Relaxed point defects in TiCu3Al2 (P-3m1)

Each is one defect in a periodic cell, named by the atoms that it adds and removes. Nearby atoms may have rearranged, and its site needn't be the most stable one. Unless it was free, the lattice is the bulk crystal's, which may come from another functional.

One Ti vacancy (Al24Cu36Ti11), relaxed in r2SCAN:
71
Lattice="8.2709 0 -5.4313 -4.1355 7.1628 -5.4313 4.1355 7.1628 5.4313" pbc="T T T"
Cu 4.135 7.163 -8.184
Al 2.09 5.953 -7.238
Al 6.206 5.997 -7.238
Al 4.11 9.539 -7.238
Cu 4.145 4.764 -6.651
Cu 2.053 8.354 -6.651
Cu 6.208 8.371 -6.651
Ti 4.135 7.163 -5.469
Ti 2.068 3.581 -5.431
Ti 6.186 3.617 -5.439
Ti 0.04 7.16 -5.439
Ti 6.181 10.711 -5.439
Cu 8.288 2.17 -4.586
Cu -2.265 6.063 -4.586
Cu 6.384 13.255 -4.586
Cu 4.108 2.382 -4.195
Cu 6.225 5.948 -4.216
Cu 2.039 5.961 -4.216
Cu 8.289 9.53 -4.195
Cu 0.009 9.576 -4.195
Cu 4.143 9.58 -4.216
Al 8.263 4.649 -3.839
Al -0.105 4.845 -3.839
Al 4.122 4.794 -3.847
Al 6.194 8.335 -3.847
Al 2.091 8.359 -3.847
Al 4.248 11.994 -3.839
Al 6.201 1.22 -3.742
Al -2.044 8.345 -3.742
Al 8.249 11.923 -3.742
Cu 4.135 0 -2.716
Cu -2.068 3.581 -2.716
Cu 6.113 3.614 -2.698
Cu 2.051 3.675 -2.733
Cu 8.198 7.101 -2.733
Cu 0.073 7.224 -2.698
Cu 4.135 7.163 -2.716
Cu 2.157 10.712 -2.733
Cu 6.22 10.65 -2.698
Al 0.022 2.403 -1.689
Al 10.314 5.98 -1.689
Al 2.07 13.105 -1.689
Al 4.023 2.331 -1.592
Al 2.077 5.99 -1.584
Al 6.18 5.967 -1.584
Al 4.149 9.532 -1.584
Al 8.376 9.481 -1.592
Al 0.008 9.676 -1.592
Cu 4.128 4.746 -1.216
Cu 8.262 4.749 -1.236
Cu -0.018 4.796 -1.236
Cu 2.046 8.378 -1.216
Cu 6.232 8.364 -1.216
Cu 4.162 11.943 -1.236
Cu 1.887 1.07 -0.845
Cu 10.536 8.262 -0.845
Cu -0.017 12.156 -0.845
Ti 2.09 3.614 0.008
Ti 6.203 3.581 0
Ti 0 7.163 0
Ti 4.135 7.163 0.037
Ti 8.231 7.166 0.008
Ti 2.085 10.708 0.008
Cu 2.063 5.955 1.22
Cu 6.218 5.972 1.22
Cu 4.126 9.562 1.22
Al 4.161 4.787 1.807
Al 2.065 8.329 1.807
Al 6.18 8.373 1.807
Cu 2.068 3.581 2.716
Cu 4.135 7.163 2.753

One Cu vacancy (Al24Cu35Ti12), relaxed in r2SCAN:
71
Lattice="8.2709 0 -5.4313 -4.1355 7.1628 -5.4313 4.1355 7.1628 5.4313" pbc="T T T"
Cu 0.056 7.175 -8.161
Cu 4.132 7.114 -8.148
Al 4.135 9.55 -7.196
Al 6.223 5.959 -7.056
Al 2.066 5.96 -7.04
Cu 4.139 4.773 -6.657
Cu 2.077 8.361 -6.674
Cu 6.195 8.362 -6.674
Ti 6.193 3.584 -5.453
Ti 0.003 7.174 -5.422
Ti 4.147 7.17 -5.445
Ti 8.26 7.16 -5.422
Ti 2.068 10.73 -5.445
Ti 6.191 10.751 -5.445
Cu 2.066 5.969 -4.258
Cu 8.272 9.549 -4.258
Cu 4.135 9.55 -4.273
Cu 4.175 2.358 -4.227
Cu 6.236 5.946 -4.211
Cu -2.062 6.019 -4.227
Cu -0.037 9.533 -4.211
Cu 6.207 13.172 -4.211
Al 6.366 1.285 -3.824
Al 8.269 4.589 -3.824
Al -0.007 4.784 -3.755
Al 4.135 4.775 -3.837
Al 2.063 8.36 -3.796
Al 6.202 8.351 -3.796
Al -2.228 8.451 -3.824
Al 4.141 11.94 -3.796
Al 8.271 11.938 -3.837
Cu 2.083 3.605 -2.733
Cu 6.163 3.609 -2.717
Cu 8.253 7.108 -2.73
Cu -0.039 7.206 -2.73
Cu 4.13 7.155 -2.718
Cu 6.213 10.744 -2.718
Cu 10.31 10.746 -2.733
Cu -2.024 10.766 -2.717
Cu 2.063 10.753 -2.718
Al 0 2.388 -1.682
Al 4.117 2.376 -1.625
Al 2.044 5.974 -1.645
Al 6.196 5.975 -1.609
Al 10.338 5.991 -1.625
Al 8.278 9.527 -1.645
Al 0.009 9.554 -1.609
Al 4.135 9.55 -1.642
Al 2.084 13.15 -1.645
Cu 4.132 4.773 -1.225
Cu 8.27 4.765 -1.243
Cu 2.067 8.359 -1.17
Cu 6.202 8.355 -1.17
Cu 0 11.942 -1.225
Cu 4.138 11.938 -1.17
Cu 2.035 1.209 -1.094
Cu 0.003 4.74 -1.094
Cu 10.368 8.377 -1.094
Ti 2.075 3.589 -0.021
Ti 4.118 7.158 0.001
Ti 8.279 7.155 0.01
Ti 6.216 10.731 0.001
Ti 2.072 10.762 0.001
Cu 2.022 5.949 1.204
Cu 6.204 5.971 1.174
Cu 4.135 9.55 1.158
Al 4.136 4.775 1.594
Al 2.064 8.347 1.676
Al 6.214 8.358 1.676
Cu 4.148 7.137 2.699
Ti 4.139 7.153 5.41

One Al vacancy (Al23Cu36Ti12), relaxed in r2SCAN:
71
Lattice="8.2709 0 -5.4313 -4.1355 7.1628 -5.4313 4.1355 7.1628 5.4313" pbc="T T T"
Cu 4.152 7.032 -8.182
Cu 4.135 9.55 -8.043
Al 2.076 6.008 -7.056
Al 6.241 6 -7.099
Cu 4.153 4.748 -6.715
Cu 2.254 8.465 -6.65
Cu 6.016 8.464 -6.65
Ti 4.146 7.056 -5.489
Ti 6.29 10.807 -5.489
Ti 8.256 0.039 -5.426
Ti 6.244 3.574 -5.426
Ti 0.068 7.172 -5.432
Ti 8.228 7.217 -5.432
Cu 4.135 9.55 -5.306
Cu 4.155 2.337 -4.285
Cu -2.034 6.011 -4.285
Cu 2.077 6.007 -4.185
Cu 6.215 6.004 -4.218
Cu 0.025 9.522 -4.218
Cu 8.233 9.539 -4.185
Cu 6.166 13.124 -4.218
Al 4.131 4.742 -3.888
Al 2.251 8.468 -3.903
Al 6.015 8.46 -3.903
Al 4.14 11.723 -3.903
Al 8.302 11.951 -3.888
Al 6.28 1.224 -3.759
Al 8.258 4.693 -3.759
Al 0 4.781 -3.768
Al -2.133 8.408 -3.759
Cu 6.081 3.632 -2.751
Cu 0.053 7.191 -2.759
Cu 8.22 7.195 -2.759
Cu 4.133 14.265 -2.759
Cu 2.091 3.607 -2.736
Cu 4.114 7.084 -2.711
Cu 2.01 10.802 -2.711
Cu 6.282 10.765 -2.711
Cu 10.304 10.751 -2.736
Al 4.143 2.339 -1.667
Al 0 2.387 -1.712
Al 10.292 5.986 -1.667
Al 4.135 9.55 -1.734
Al 6.232 5.942 -1.624
Al 2.029 5.962 -1.583
Al -0.038 9.538 -1.624
Al 8.296 9.521 -1.583
Al 2.08 13.168 -1.583
Cu 4.102 4.773 -1.284
Cu 6.197 8.345 -1.315
Cu 2.06 8.367 -1.315
Cu 4.148 11.939 -1.315
Cu 0.014 11.967 -1.284
Cu 8.271 4.56 -1.218
Cu 2.052 1.214 -1.075
Cu -0.01 4.752 -1.075
Cu 10.364 8.359 -1.075
Ti 6.105 3.625 -0.058
Ti 2.041 3.549 0.005
Ti 8.245 7.099 -0.001
Ti 4.145 7.181 -0.028
Ti 2.078 10.726 -0.028
Ti 6.182 10.743 -0.028
Cu 2.014 5.977 1.146
Cu 4.135 9.55 1.138
Cu 6.231 5.942 1.246
Al 4.108 4.795 1.543
Al 2.062 8.354 1.663
Al 6.208 8.353 1.663
Cu 2.172 3.662 2.68
Cu 4.146 7.129 2.695
